Relaxed structures: amorphous SiO2/HfO2 with an oxide layer of 75% Al and 25% Yb

Each slab has the added oxide between SiO2 below and HfO2 above. Learned potentials melted, quenched and relaxed it. DFT then relaxed only its middle, for up to 12 steps.

A slab (Al6Hf24O108Si24Yb2), relaxed in r2SCAN:
164
Lattice="10.5 0 0 0 10.5 0 0 0 29" pbc="T T F"
O 1.267 0.123 5.404
O 0.49 7.967 5.509
O 6.557 0.323 5.599
O 2.345 2.781 5.576
O 9.202 10.196 5.645
O 3.813 0.568 5.716
O 9.549 5.747 5.897
Si 2.338 1.19 6.034
O 5.148 8.707 6.005
Si 0.176 9.542 5.977
O 1.743 5.409 6.062
O 7.135 4.186 6.223
O 4.388 4.452 6.29
Si 0.481 6.482 6.295
O 7.004 6.656 6.318
Si 5.132 10.328 6.262
Si 2.765 4.144 6.432
Si 7.849 10.387 6.53
Si 8.097 5.47 6.598
Si 6.256 7.944 6.937
Si 5.749 4.013 7.113
O 7.51 8.94 7.201
O 1.971 1.234 7.617
O 0.181 9.492 7.591
O 5.652 2.505 7.667
O 7.8 0.941 7.791
O 5.297 0.058 7.887
O 0.517 6.892 7.869
O 2.685 3.723 8.002
O 8.501 5.274 8.173
O 5.387 7.601 8.267
Si 6.307 1.23 8.439
O 5.978 4.854 8.504
Si 2.272 2.344 8.747
Si 0.326 8.301 8.659
O 2.473 7.975 8.993
Si 7.396 4.856 9.341
Si 4.075 8.016 9.318
O 3.393 1.668 9.697
O 0.996 2.88 9.671
O 4.284 9.545 9.78
O 7.707 3.354 9.875
O 5.946 1.126 10.044
O 10.03 8.171 9.966
Si 4.373 0.524 10.314
O 7.245 6.074 10.486
O 9.938 5.183 10.572
O 4.698 7.151 10.625
Si 0.29 3.805 10.84
Al 9.832 6.872 11.134
O 6.873 8.663 11.079
Al 8.016 2.24 11.197
Si 6.205 7.152 11.223
O 8.46 0.437 11.619
O 9.785 2.685 11.609
O 3.941 0.291 11.853
O 1.437 4.308 11.886
Si 7.936 9.424 12.059
O 9.14 8.272 12.214
O 0.6 6.861 12.403
O 7.108 2.729 12.54
O 1.675 1.304 12.792
O 6.247 6.822 12.837
Si 2.703 0.014 12.875
O 1.774 9.207 12.948
Si 1.224 5.459 13.032
Hf 10.21 1.377 13.235
Al 0.182 8.44 13.377
O 2.665 5.883 13.64
O 7.282 9.523 13.575
O 3.799 3.486 13.654
O 9.879 10.068 13.938
Si 7.26 2.89 14.125
O 0.168 4.919 14.096
O 3.531 0.399 14.244
Si 5.984 6.837 14.438
O 8.742 2.076 14.496
Si 3.633 4.876 14.467
O 7.545 4.404 14.593
Hf 2.741 2.222 14.745
O 6.139 1.985 14.848
O 9.768 7.762 14.812
O 5.056 8.183 14.84
Yb 5.663 0.026 14.932
O 5.01 5.617 14.853
Al 8.519 9.065 14.865
O 0.695 2.057 14.973
Yb 9.149 5.559 15.32
O 7.307 7.064 15.424
O 2.786 4.256 15.741
Al 9.752 2.277 15.992
O 7.53 9.873 16.127
Si 4.306 8.258 16.321
O 3.932 9.82 16.488
O 3.316 1.878 16.59
O 9.359 3.829 16.627
O 3.169 7.207 16.596
O 9.651 1.128 17.3
O 5.567 8.192 17.406
O 7.166 2.059 17.65
O 6.378 5.462 17.591
Hf 2.428 3.732 17.672
Hf 7.414 7.271 17.702
Hf 2.559 0.278 17.791
O 1.425 5.57 17.814
O 1.505 8.948 17.834
O 1.379 2.019 17.889
Hf 7.884 0.25 17.983
Hf 7.674 3.883 18.041
O 8.925 5.948 17.977
Al 2.234 7.216 18.133
O 8.829 8.662 18.155
O 3.941 4.128 18.707
Hf 10.399 1.913 19.242
Hf 10.476 5.319 19.218
Hf 5.189 5.494 19.25
O 3.756 7.189 19.195
Hf 10.484 9.14 19.239
O 3.814 10.444 19.163
O 9.246 3.613 19.297
Hf 5.017 8.946 19.328
O 6.555 10.216 19.393
O 1.229 0.246 19.645
O 9.203 0.288 19.578
O 1.242 3.755 19.646
O 0.898 7.237 19.617
O 6.543 7.245 19.601
O 6.59 4.052 19.713
O 0.07 1.977 21.322
O 5.316 1.983 21.327
O 0.062 5.481 21.325
O 5.314 5.477 21.312
O 0.063 8.972 21.327
O 5.316 8.973 21.32
O 2.594 1.976 21.52
O 7.843 1.98 21.515
O 2.588 5.477 21.514
O 7.841 5.48 21.524
O 2.591 8.975 21.515
O 7.842 8.981 21.528
Hf 1.479 0.226 21.806
Hf 6.73 0.23 21.811
Hf 1.478 3.726 21.805
Hf 6.727 3.73 21.805
Hf 1.473 7.227 21.809
Hf 6.729 7.229 21.805
Hf 4.062 1.977 22.91
Hf 9.314 1.979 22.904
Hf 4.064 5.476 22.897
Hf 9.312 5.478 22.913
Hf 4.062 8.974 22.903
Hf 9.314 8.978 22.914
O 0.107 0.228 23.277
O 2.916 0.225 23.334
O 5.356 0.226 23.278
O 8.167 0.235 23.339
O 0.107 3.73 23.277
O 2.916 3.728 23.331
O 5.356 3.733 23.277
O 8.165 3.727 23.334
O 0.106 7.229 23.287
O 2.915 7.226 23.33
O 5.355 7.223 23.273
O 8.164 7.23 23.339

A slab (Al6Hf24O108Si24Yb2), relaxed in r2SCAN:
164
Lattice="10.5 0 0 0 10.5 0 0 0 29" pbc="T T F"
O 7.506 3.908 5.321
O 5.923 6.235 5.511
O 10.264 2.8 5.599
Si 8.931 3.667 6.107
Si 6.281 4.722 6.082
O 3.517 6.931 6.14
O 1.143 0.468 6.229
O 2.437 2.69 6.235
O 4.933 3.802 6.154
O 5.306 8.948 6.153
O 4.754 1.205 6.447
O 9.44 5.187 6.417
Si 5.055 7.336 6.377
Si 0.943 2.064 6.514
O 1.452 8.335 6.635
Si 3.985 2.627 6.784
O 1.377 5.684 6.96
Si 2.263 7.018 7.143
Si 4.836 10.209 7.111
Si 1.723 9.815 7.214
O 8.547 2.899 7.49
O 3.308 9.922 7.539
O 6.855 5.044 7.572
Si 10.419 5.594 7.639
O 5.298 7.05 7.964
O 0.447 2.175 8.084
O 3.798 2.827 8.388
O 10.167 6.987 8.415
O 5.816 10.239 8.417
Si 6.586 6.3 8.556
O 7.691 7.498 8.621
O 1.031 9.946 8.636
Si 9.658 3 8.669
O 2.628 7.058 8.724
O 10.247 4.505 8.821
Si 9.091 7.636 9.411
Si 4.295 2.523 9.916
Si 5.035 10.07 9.918
O 6.265 5.606 9.957
O 9.585 9.061 9.959
O 4.102 0.891 10.102
O 4.038 8.78 10.072
O 9.259 2.639 10.207
Si 2.933 7.615 10.174
Si 0.649 9.517 10.15
O 5.784 2.82 10.411
O 8.94 6.701 10.707
O 1.532 8.256 10.713
O 3.269 3.496 10.797
O 3.306 6.278 11.002
O 6.132 9.764 11.083
O 0.797 0.138 11.29
Si 6.047 5.818 11.524
Si 9.754 3.025 11.714
Si 3.377 4.815 11.741
O 5.737 7.33 11.764
O 9.944 4.669 11.997
O 0.722 2.526 12.09
Si 8.881 5.904 12.05
O 4.989 4.793 12.211
O 7.412 5.289 12.269
Yb 6.311 2.763 12.442
Si 6.132 8.775 12.392
Si 1.294 1.058 12.543
O 2.881 1.062 12.758
O 8.603 2.564 12.765
O 7.669 8.578 12.876
O 5.508 0.957 12.962
O 2.402 4.878 12.984
O 9.423 6.77 13.34
O 5.193 8.822 13.696
Si 4.146 1.208 13.786
Yb 0.69 5.424 13.928
O 0.628 0.757 13.965
Si 8.507 8.018 14.135
O 4.361 2.777 14.206
O 6.922 3.543 14.456
Al 8.576 2.967 14.566
O 9.459 9.128 14.682
O 9.811 4.171 14.913
O 3.96 0.295 15.127
O 7.705 7.279 15.328
Al 5.46 3.439 15.383
O 6.897 10.312 15.362
Hf 10.446 0.041 15.637
O 8.863 1.599 15.638
Hf 5.243 9.379 15.58
O 0.626 6.23 15.86
O 1.145 9.044 16.045
O 4.368 4.437 16.399
Al 9.825 5.086 16.518
O 5.242 7.477 16.586
O 6.099 2.485 16.797
O 8.047 4.763 16.849
Hf 7.437 0.806 16.934
Hf 7.307 6.7 17.207
O 0.73 1.052 17.325
Hf 0.717 7.703 17.324
O 9.008 10.012 17.461
O 0.302 4.043 17.561
Hf 4.183 6.116 17.624
O 9.421 6.545 17.677
O 5.823 10.088 17.662
Al 10.348 2.386 18.041
O 3.484 1.446 18.092
Hf 4.475 3.037 18.072
O 5.977 5.427 18.147
O 2.278 6.77 18.148
O 8.61 2.235 18.277
O 1.873 9.229 18.467
Hf 7.397 3.837 18.574
O 3.21 4.465 18.84
O 7.413 7.972 18.795
Hf 1.961 0.705 19.019
Al 1.442 4.244 18.998
O 4.457 7.49 19.251
O 1.067 2.552 19.359
O 5.869 2.953 19.368
O 10.356 7.903 19.41
Hf 5.779 9.15 19.377
Hf 9.153 9.516 19.373
Al 9.493 6.32 19.654
O 8.072 5.22 19.787
Hf 2.66 8.101 19.818
O 0.452 5.325 19.946
O 0.245 0.012 19.985
O 3.839 9.877 19.982
O 7.384 10.261 19.971
O 9.226 1.35 21.578
O 2.225 1.351 21.576
O 5.726 1.355 21.576
O 2.224 6.598 21.56
O 5.722 6.602 21.56
O 9.228 6.599 21.564
O 2.225 4.069 21.761
O 5.727 4.073 21.763
O 9.229 4.069 21.759
O 2.224 9.323 21.768
O 5.727 9.327 21.771
O 9.225 9.323 21.767
Hf 0.477 5.185 22.042
Hf 3.975 5.185 22.042
Hf 7.479 5.185 22.04
Hf 0.475 10.437 22.059
Hf 3.975 10.437 22.058
Hf 7.477 10.439 22.061
Hf 2.224 7.844 23.149
Hf 5.725 7.845 23.149
Hf 2.226 2.6 23.159
Hf 5.727 2.603 23.158
Hf 9.228 2.603 23.158
Hf 9.225 7.847 23.151
O 0.479 1.304 23.535
O 3.977 1.303 23.534
O 7.477 1.305 23.535
O 0.479 6.549 23.519
O 3.974 6.548 23.517
O 7.474 6.55 23.513
O 0.476 3.747 23.577
O 3.975 3.746 23.575
O 7.479 3.748 23.573
O 0.473 8.991 23.581
O 3.974 8.989 23.579
O 7.476 8.991 23.582

A slab (Al6Hf24O108Si24Yb2), relaxed in r2SCAN:
164
Lattice="10.5 0 0 0 10.5 0 0 0 29" pbc="T T F"
O 0.204 5.249 5.44
O 2.096 7.242 5.574
O 9.776 2.42 5.695
O 7.091 1.838 5.841
O 10 7.893 5.796
O 7.37 8.236 5.779
O 4.869 7.239 5.91
O 8.949 10.359 5.904
Si 0.604 6.722 6.061
Si 8.625 1.405 6.327
Si 10.411 3.842 6.277
O 4.255 3.054 6.445
Si 3.409 7.758 6.418
Si 8.78 8.806 6.377
O 3.461 9.398 6.443
Si 6.324 7.329 6.631
Si 5.748 2.313 6.728
O 7.015 5.874 6.821
O 1.421 3.504 6.86
O 5.224 0.851 7.25
O 9.135 4.276 7.19
O 2.651 1.291 7.436
Si 2.862 2.906 7.367
Si 3.783 0.12 7.474
O 6.499 3.457 7.6
Si 7.624 4.631 7.644
O 0.657 6.54 7.678
O 3.221 7.095 7.897
O 8.755 1.414 7.97
O 8.639 8.682 8.026
O 6.136 8.044 8.095
Si 1.826 6.92 8.72
O 3.176 3.6 8.825
O 3.758 9.966 8.935
Si 7.291 8.768 8.985
O 7.843 4.937 9.208
O 7.026 10.352 9.233
Si 7.972 1.138 9.365
O 1.626 8.362 9.459
O 7.062 2.425 9.746
O 1.874 5.723 9.773
Si 2.781 9.343 10.041
Si 2.688 4.391 10.172
Si 7.529 3.847 10.405
O 7.498 8.111 10.451
O 8.894 0.929 10.678
O 2.102 0.078 10.867
O 3.764 8.501 11.023
O 1.885 3.369 11.092
O 6.312 4.434 11.235
O 3.872 4.983 11.163
O 8.613 3.362 11.539
Si 8.451 1.781 12.032
Si 7.452 8.325 12.072
Si 5.029 4.448 12.155
Si 2.215 0.232 12.476
O 6.903 1.456 12.499
Si 4.38 8.856 12.478
O 5.987 9.007 12.451
O 4.421 2.929 12.592
O 8.681 9.171 12.644
O 3.936 0.023 12.676
Al 2.524 3.171 12.675
O 7.371 6.871 12.791
O 9.57 1.324 13.114
Al 5.271 1.404 13.085
O 1.202 9.604 13.087
O 2.003 1.615 13.232
Al 9.957 10.089 13.371
O 5.429 5.25 13.499
O 3.596 8.081 13.604
O 2.385 4.525 13.712
Si 6.614 6.224 14.075
O 5.127 1.088 14.808
Yb 1.852 8.015 14.792
O 0.091 4.344 14.996
O 5.86 7.389 14.953
O 10.169 7.558 15.037
O 7.902 2.305 15.143
O 7.693 5.567 15.068
O 10.159 10.302 15.095
Si 1.743 4.543 15.181
Yb 9.936 2.063 15.495
O 7.508 9.278 15.741
Hf 9.527 5.883 15.829
Al 3.941 0.247 15.882
O 2.039 6.022 15.886
O 2.579 9.631 15.896
Hf 7.006 0.872 15.96
O 2.22 3.22 15.993
Si 6.15 8.43 16.128
O 5.205 9.685 16.469
Hf 9.416 9.152 16.56
O 8.838 0.745 17.001
O 8.63 7.254 17.207
O 3.545 1.086 17.368
O 10.463 2.895 17.448
O 0.649 8.204 17.416
O 0.134 5.542 17.541
O 6.051 7.633 17.543
O 6.279 1.621 17.595
O 8.287 4.397 17.608
O 1.004 0.715 17.707
O 5.878 4.421 17.837
Hf 2.04 2.568 17.879
Al 1.85 6.194 17.875
Hf 2.097 9.54 18.03
Hf 7.215 6.033 18.165
O 3.101 7.541 18.198
Al 7.117 3.073 18.279
O 2.754 4.681 18.28
O 9.111 9.488 18.619
Hf 9.861 1.005 18.904
Hf 9.893 4.249 18.988
Hf 4.873 0.977 19.091
O 8.579 2.557 19.241
Hf 4.477 4.312 19.246
Hf 9.984 7.713 19.184
Hf 4.798 8.163 19.188
O 3.525 2.531 19.347
O 3.612 9.832 19.281
O 8.655 6.131 19.538
O 0.772 2.714 19.633
O 5.703 6.243 19.618
O 0.98 6.353 19.613
O 6.036 9.745 19.579
O 5.978 2.771 19.692
O 0.866 9.529 19.655
O 10.087 0.954 21.25
O 10.086 4.452 21.247
O 4.836 7.951 21.248
O 10.085 7.958 21.249
O 4.836 0.952 21.251
O 4.836 4.453 21.252
O 7.365 0.95 21.449
O 2.115 0.957 21.444
O 7.363 4.449 21.446
O 2.115 4.456 21.446
O 2.114 7.958 21.441
O 7.364 7.954 21.447
Hf 1 2.706 21.732
Hf 6.249 2.7 21.735
Hf 1 6.207 21.729
Hf 6.25 6.201 21.734
Hf 0.997 9.707 21.73
Hf 6.249 9.702 21.735
Hf 3.583 0.954 22.835
Hf 8.837 0.951 22.837
Hf 3.586 4.454 22.837
Hf 8.837 4.451 22.833
Hf 3.584 7.955 22.832
Hf 8.836 7.954 22.835
O 4.88 2.702 23.209
O 10.132 2.705 23.205
O 4.882 6.206 23.208
O 10.133 6.206 23.202
O 4.875 9.702 23.203
O 10.128 9.707 23.205
O 2.438 2.706 23.261
O 7.69 2.703 23.262
O 2.44 6.207 23.256
O 7.692 6.201 23.258
O 2.433 9.706 23.26
O 7.685 9.703 23.268

A slab (Al6Hf24O108Si24Yb2), relaxed in r2SCAN:
164
Lattice="10.5 0 0 0 10.5 0 0 0 29" pbc="T T F"
O 7.592 0.254 5.507
O 5.003 0.852 5.497
O 8.409 8.034 5.512
O 10.147 10.115 5.733
O 2.281 0.068 5.783
O 4.732 4.597 5.947
O 7.334 5.437 5.884
Si 8.635 9.6 6.034
O 6.743 2.852 6.053
Si 6.46 1.243 6.167
O 2.041 4.934 6.22
Si 3.574 0.929 6.295
O 3.147 2.494 6.25
O 9.927 5.965 6.317
Si 8.407 6.592 6.343
Si 6.264 4.363 6.502
Si 3.355 4.049 6.635
Si 0.918 10.482 6.681
Si 0.693 5.272 7.088
O 0.814 1.424 7.404
O 8.428 9.501 7.644
O 3.861 0.274 7.771
O 6.341 0.931 7.76
O 0.218 3.897 7.753
O 7.872 6.981 7.835
O 0.94 9.397 7.885
O 5.873 8.886 7.951
O 6.105 4.55 8.134
O 3.555 4.084 8.261
O 1.153 6.205 8.316
Si 7.405 8.448 8.339
Si 5.293 10.36 8.412
Si 0.314 2.493 8.494
O 9.287 2.164 8.887
Si 4.897 4.13 9.175
Si 0.583 9.438 9.488
O 1.214 2.629 9.838
O 5.474 2.74 9.837
Si 0.871 6.41 9.879
O 7.55 8.479 9.914
O 9.659 10.222 9.972
O 5.133 10.325 10.002
O 0.404 7.959 10.055
Si 9.111 1.261 10.21
O 1.745 10.183 10.317
O 4.641 5.141 10.403
O 10.177 5.491 10.466
O 2.244 6.071 10.634
O 7.556 1.006 10.672
Si 6.342 2.238 11.11
Al 7.875 9.456 11.233
O 9.898 1.855 11.463
Si 0.874 2.561 11.457
Si 3.539 5.655 11.487
Si 5.057 10.369 11.616
O 7.094 3.4 11.852
Si 2.083 10.446 11.903
O 5.364 1.393 12.06
O 1.945 1.555 12.129
Si 10.261 5.277 12.107
O 3.614 9.96 12.142
O 0.741 3.959 12.216
O 6.338 9.527 12.196
O 4.036 6.983 12.266
O 3.273 4.54 12.631
O 8.821 8.92 12.602
O 0.317 6.665 12.686
O 8.866 4.928 12.777
O 1.112 9.63 12.881
Al 10.449 8.294 13.14
Si 7.834 3.777 13.3
O 8.512 2.457 13.875
Si 4.292 7.196 13.854
O 5.852 7.489 14.098
Hf 7.265 8.987 14.122
Si 3.341 4.436 14.28
O 6.845 4.447 14.344
O 3.379 8.338 14.505
O 4.138 3.132 14.703
O 4.188 5.795 14.697
O 0.157 8.396 14.866
O 8.062 0.013 15.067
O 3.093 0.524 15.139
O 1.967 4.517 15.12
O 8.09 7.529 15.097
O 0.22 1.081 15.27
Al 9.317 2.126 15.377
O 5.716 9.755 15.409
Hf 1.2 10.008 15.467
Yb 6.641 5.99 15.618
Al 4.005 9.57 15.554
Al 3.726 1.992 15.898
O 9.889 3.703 15.938
Yb 9.557 7.625 16.577
Hf 6.946 0.331 16.655
Hf 0.983 4.154 16.799
O 5.217 1.647 16.877
O 8.307 1.843 16.889
O 2.96 9.347 16.969
O 0.199 9.45 17.136
O 2.647 2.599 17.186
O 8.282 5.981 17.238
O 0.541 6.118 17.351
O 5.702 5.979 17.611
O 8.057 9.283 17.584
O 5.394 9.179 18.188
O 0.202 2.486 18.283
Al 5.337 7.378 18.511
O 6.928 3.589 18.73
Hf 5.348 2.34 18.784
Hf 8.768 2.379 18.784
O 6.86 0.9 18.876
Hf 7.555 5.532 18.928
Hf 3.281 9.443 18.907
O 1.599 4.435 18.971
Hf 0.156 9.529 19.039
Hf 2.087 2.434 19.103
O 1.637 8.107 19.131
O 1.651 0.326 19.159
Hf 0.897 6.251 19.284
Hf 7.159 9.41 19.281
O 4.12 0.782 19.526
O 4.048 3.614 19.503
O 9.216 4.328 19.547
O 6.813 7.421 19.482
O 9.665 7.61 19.518
O 9.294 0.479 19.593
O 4.02 7.625 19.585
O 2.739 2.369 21.159
O 7.987 2.372 21.17
O 2.736 5.873 21.163
O 7.983 5.875 21.175
O 2.734 9.364 21.159
O 7.982 9.368 21.172
O 0.014 2.37 21.364
O 5.267 2.368 21.36
O 0.012 5.87 21.363
O 5.266 5.869 21.357
O 0.01 9.366 21.368
O 5.263 9.366 21.365
Hf 4.154 0.617 21.642
Hf 4.152 4.118 21.641
Hf 4.149 7.616 21.644
Hf 9.402 0.618 21.653
Hf 9.4 4.119 21.656
Hf 9.396 7.618 21.658
Hf 1.492 2.366 22.747
Hf 1.487 5.867 22.749
Hf 1.49 9.364 22.748
Hf 6.737 2.367 22.753
Hf 6.731 5.867 22.757
Hf 6.735 9.366 22.757
O 2.785 0.615 23.113
O 8.032 0.62 23.125
O 2.785 4.114 23.116
O 8.032 4.115 23.131
O 2.785 7.62 23.123
O 8.032 7.622 23.136
O 0.345 0.618 23.176
O 5.59 0.619 23.176
O 0.344 4.12 23.178
O 5.589 4.12 23.173
O 0.343 7.615 23.18
O 5.588 7.614 23.176

A slab (Al6Hf24O108Si24Yb2), relaxed in r2SCAN:
164
Lattice="10.5 0 0 0 10.5 0 0 0 29" pbc="T T F"
O 1.678 7.81 5.289
O 2.26 10.498 5.522
O 1.025 2.388 5.731
O 1.518 5.007 5.787
O 9.948 6.637 5.754
O 4.038 8.484 5.941
Si 2.509 8.99 6.047
O 7.526 5.428 6.06
Si 1.042 6.544 6.07
Si 2.102 1.363 6.397
O 3.497 2.172 6.387
O 5.216 6.1 6.422
O 5.687 0.768 6.547
O 5.747 3.474 6.462
Si 0.705 3.779 6.506
O 9.637 4.157 6.48
Si 9.001 5.64 6.608
Si 6.244 4.941 6.907
Si 4.938 7.596 6.949
Si 4.978 2.168 7.001
O 6.199 8.6 7.221
O 2.074 9.091 7.599
O 1.365 6.654 7.669
Si 6.011 10.142 7.688
O 1.629 1.094 7.945
O 0.963 3.523 8.108
O 8.922 6.267 8.1
O 4.189 7.248 8.318
O 7.383 0.137 8.356
O 9.574 1.588 8.405
O 6.573 4.87 8.514
O 4.911 2.234 8.644
Si 1.471 7.997 8.595
Si 0.591 2.062 8.749
O 4.709 10.22 8.714
O 10.448 8.305 9.022
Si 8.236 1.189 9.224
Si 6.012 3.4 9.339
Si 9.279 7.207 9.362
O 7.381 2.55 9.477
Si 3.899 7.394 9.899
O 2.31 7.708 9.934
O 7.975 7.918 10.105
O 0.907 1.815 10.325
Si 4.429 10.137 10.274
O 2.864 10.477 10.354
O 4.303 6.063 10.617
O 8.563 0.614 10.71
O 5.33 3.774 10.747
O 4.667 8.589 10.687
O 9.735 6.525 10.817
O 5.391 0.575 11.2
Si 2.017 1.013 11.208
Si 4.47 4.855 11.638
Si 8.664 7.524 11.601
O 3.054 2.017 11.911
O 2.936 4.481 12.093
O 9.322 8.979 12.089
Si 8.588 10.397 12.128
O 1.356 0.174 12.458
Si 5.526 0.375 12.81
O 7.861 6.989 12.852
O 7.086 10.13 12.856
Si 2.557 3.171 12.969
O 5.246 5.198 12.985
O 9.225 0.896 13.321
O 1.018 2.841 13.331
O 4.132 10.256 13.323
Al 0.491 1.228 13.663
O 6.003 1.574 13.851
Al 2.453 9.813 13.891
O 1.545 8.247 14.174
O 3.493 3.1 14.281
Al 4.801 5.428 14.629
Yb 7.52 7.792 14.738
O 1.329 0.333 14.929
Hf 7.817 0.45 14.97
Al 4.94 2.497 14.978
O 3.3 6.217 15.015
O 8.957 9.394 15.107
Si 2.509 7.558 15.312
O 6.012 6.461 15.41
O 3.446 8.96 15.382
O 6.365 9.592 15.364
O 5.62 4.017 15.502
O 8.779 3.857 16.054
Yb 0.285 9.335 16.189
Hf 7.225 5.025 16.297
O 8.414 6.638 16.323
O 4.984 1.428 16.362
O 8.763 1.39 16.375
Hf 4.804 9.866 16.584
O 1.589 7.526 16.673
O 0.666 2.604 16.887
Si 9.545 2.736 16.956
O 4.098 8.45 17.848
O 0.427 0.168 17.905
O 9.771 8.507 17.874
O 3.354 0.327 18.025
O 6.24 10.443 18.029
O 6.746 5.406 18.169
O 6.811 7.944 18.235
Hf 1.736 1.64 18.323
O 10.475 5.925 18.322
O 3.22 5.956 18.336
Al 1.581 6.825 18.373
Hf 8.642 6.974 18.38
Hf 5.213 1.662 18.518
O 3.587 2.88 18.502
O 9.285 3.144 18.525
Hf 5.127 6.927 18.634
O 6.396 2.96 19.235
O 1.638 8.321 19.38
Hf 10.256 9.613 19.539
O 1.406 3.179 19.624
Hf 10.301 4.417 19.65
Hf 3.325 9.467 19.613
Hf 3.131 4.434 19.671
Hf 6.941 9.436 19.682
Al 6.779 4.528 19.851
O 8.553 0.231 20.033
O 8.611 8.21 20.004
O 1.625 0.374 20.092
O 4.963 0.436 20.14
O 5.096 5.37 20.099
O 8.428 5.389 20.061
O 5.029 8.23 20.121
O 1.538 5.638 20.161
O 3.29 9.667 21.741
O 6.787 9.669 21.741
O 10.29 9.672 21.739
O 3.288 4.417 21.752
O 6.79 4.417 21.753
O 10.29 4.419 21.755
O 3.289 1.693 21.936
O 6.789 1.694 21.939
O 10.289 1.698 21.937
O 3.29 6.941 21.947
O 6.79 6.942 21.945
O 10.29 6.944 21.935
Hf 1.538 0.579 22.223
Hf 5.038 0.577 22.221
Hf 8.539 0.58 22.222
Hf 1.538 5.827 22.236
Hf 5.039 5.827 22.237
Hf 8.54 5.826 22.237
Hf 3.289 3.159 23.331
Hf 6.789 3.159 23.333
Hf 10.29 3.16 23.335
Hf 3.29 8.415 23.328
Hf 6.79 8.416 23.328
Hf 10.29 8.414 23.322
O 1.54 4.453 23.708
O 5.038 4.452 23.706
O 8.538 4.452 23.709
O 1.538 9.705 23.694
O 5.037 9.706 23.695
O 8.536 9.705 23.691
O 1.539 2.01 23.754
O 5.037 2.011 23.752
O 8.539 2.01 23.756
O 1.535 7.265 23.757
O 5.04 7.266 23.76
O 8.543 7.266 23.757

A slab (Al6Hf24O108Si24Yb2), relaxed in r2SCAN:
164
Lattice="10.5 0 0 0 10.5 0 0 0 29" pbc="T T F"
O 0.426 2.668 5.334
O 5.72 2.302 5.399
O 3.056 2.138 5.456
O 8.345 2.953 5.486
O 6.562 4.777 5.964
Si 6.883 3.196 6.094
Si 4.426 1.811 6.247
Si 9.728 3.36 6.194
Si 1.737 2.535 6.289
O 10.031 4.957 6.319
O 4.343 6.039 6.289
O 3.531 8.483 6.367
O 1.696 6.511 6.467
O 4.562 0.267 6.623
Si 3.181 6.99 6.869
Si 5.746 5.693 7.013
O 1.871 3.975 7.058
Si 0.891 5.282 7.159
O 1.403 1.349 7.366
O 6.633 6.939 7.501
Si 4.098 9.515 7.49
O 4.299 2.592 7.67
O 6.863 2.815 7.689
O 9.836 2.84 7.748
O 9.449 0.381 8.223
Si 0.095 1.511 8.321
O 5.412 4.876 8.374
O 5.341 8.984 8.379
Si 5.512 3.273 8.489
O 3.284 7.019 8.503
O 7.892 8.933 8.551
O 2.936 9.624 8.641
O 0.522 5.616 8.698
Si 6.588 8.017 8.705
Si 8.499 10.198 9.32
Si 2.725 8.247 9.434
O 1.149 8.039 9.602
O 7.221 0.567 9.833
O 0.527 1.562 9.86
O 5.605 2.68 9.983
Si 0.478 6.608 9.953
O 6.448 7.451 10.248
O 9.488 7.036 10.422
O 9.418 9.71 10.565
Si 6.055 1.287 10.691
O 4.688 0.391 10.825
O 3.491 8.38 10.841
O 0.396 3.737 11.132
O 1.291 6.083 11.247
Si 0.187 2.157 11.324
Si 9.44 8.329 11.419
O 9.132 2.007 11.742
Si 4.227 9.582 11.657
Si 6.561 7.741 11.864
O 6.594 1.568 12.182
Si 0.678 4.899 12.197
O 8.02 8.327 12.204
O 5.528 8.904 12.299
O 1.188 1.552 12.419
O 10.491 8.326 12.643
O 3.165 9.888 12.85
Si 8.055 1.719 12.916
O 9.816 5.365 12.934
O 6.347 6.541 12.892
O 1.763 4.452 13.271
Al 2.017 0.57 13.532
O 8.518 0.334 13.598
O 5.152 4.522 13.578
O 7.838 2.916 13.979
Yb 2.401 8.136 14.088
Yb 3.347 3.711 14.233
Si 5.488 6.119 14.228
O 3.97 6.719 14.261
Hf 9.575 9.385 14.281
Al 9.785 6.11 14.444
O 1.019 9.918 14.36
Al 6.399 3.655 14.532
O 3.127 1.513 14.574
O 0.973 6.748 14.848
O 8.773 7.41 14.971
O 5.296 10.401 15.245
O 5.255 2.593 15.342
O 6.464 5.248 15.416
O 6.011 7.634 15.387
Si 4.448 1.209 15.577
O 10.17 4.981 15.867
Al 4.885 8.85 15.931
O 2.517 4.657 15.956
Si 1.208 5.598 15.972
O 3.107 8.925 15.959
O 9.412 9.796 16.116
Al 7.514 7.228 16.203
O 3.89 1.077 17.116
O 7.944 5.953 17.463
O 1.344 6.175 17.478
O 1.006 0.736 17.605
O 7.589 8.404 17.591
O 7.923 3.403 17.693
O 4.543 6.062 17.696
O 4.945 9.039 17.741
O 4.526 3.564 17.792
O 0.967 8.742 17.8
Hf 2.613 9.98 17.788
O 0.961 3.644 17.894
Hf 9.606 4.567 17.945
O 7.914 0.377 18.008
Hf 6.209 4.739 18.005
Hf 9.831 10.064 17.966
Hf 2.887 4.77 18.11
Al 6.507 9.832 18.366
O 5.984 0.869 19.242
Hf 4.408 2.049 19.163
Hf 7.915 2.004 19.217
Hf 1.019 2.084 19.187
O 9.824 6.167 19.179
Hf 8.034 7.281 19.227
Hf 1.054 7.354 19.195
Hf 4.574 7.423 19.191
O 2.767 0.898 19.381
O 9.786 1.054 19.43
O 6.312 6.153 19.448
O 2.784 6.22 19.521
O 2.862 8.718 19.497
O 6.26 3.442 19.648
O 9.647 8.681 19.609
O 2.77 3.445 19.678
O 9.619 3.491 19.662
O 6.357 8.681 19.745
O 0.999 2.308 21.309
O 4.502 2.308 21.306
O 8.009 2.305 21.309
O 0.999 7.559 21.298
O 4.5 7.56 21.299
O 8.005 7.554 21.301
O 0.997 4.833 21.501
O 4.499 4.832 21.502
O 8.002 4.832 21.501
O 0.999 10.086 21.493
O 4.503 10.086 21.495
O 8.002 10.082 21.49
Hf 2.747 3.718 21.791
Hf 6.25 3.72 21.793
Hf 9.749 3.715 21.796
Hf 2.749 8.971 21.779
Hf 6.251 8.969 21.782
Hf 9.75 8.965 21.779
Hf 8.003 1.048 22.888
Hf 0.999 1.05 22.888
Hf 4.502 1.054 22.888
Hf 0.998 6.307 22.885
Hf 4.497 6.308 22.885
Hf 8 6.305 22.887
O 2.752 2.345 23.263
O 6.249 2.346 23.262
O 9.751 2.342 23.271
O 2.747 5.158 23.315
O 6.249 5.16 23.315
O 9.748 5.156 23.318
O 2.747 7.599 23.251
O 6.246 7.6 23.257
O 9.75 7.597 23.257
O 2.75 10.404 23.307
O 6.255 10.404 23.311
O 9.748 10.399 23.309
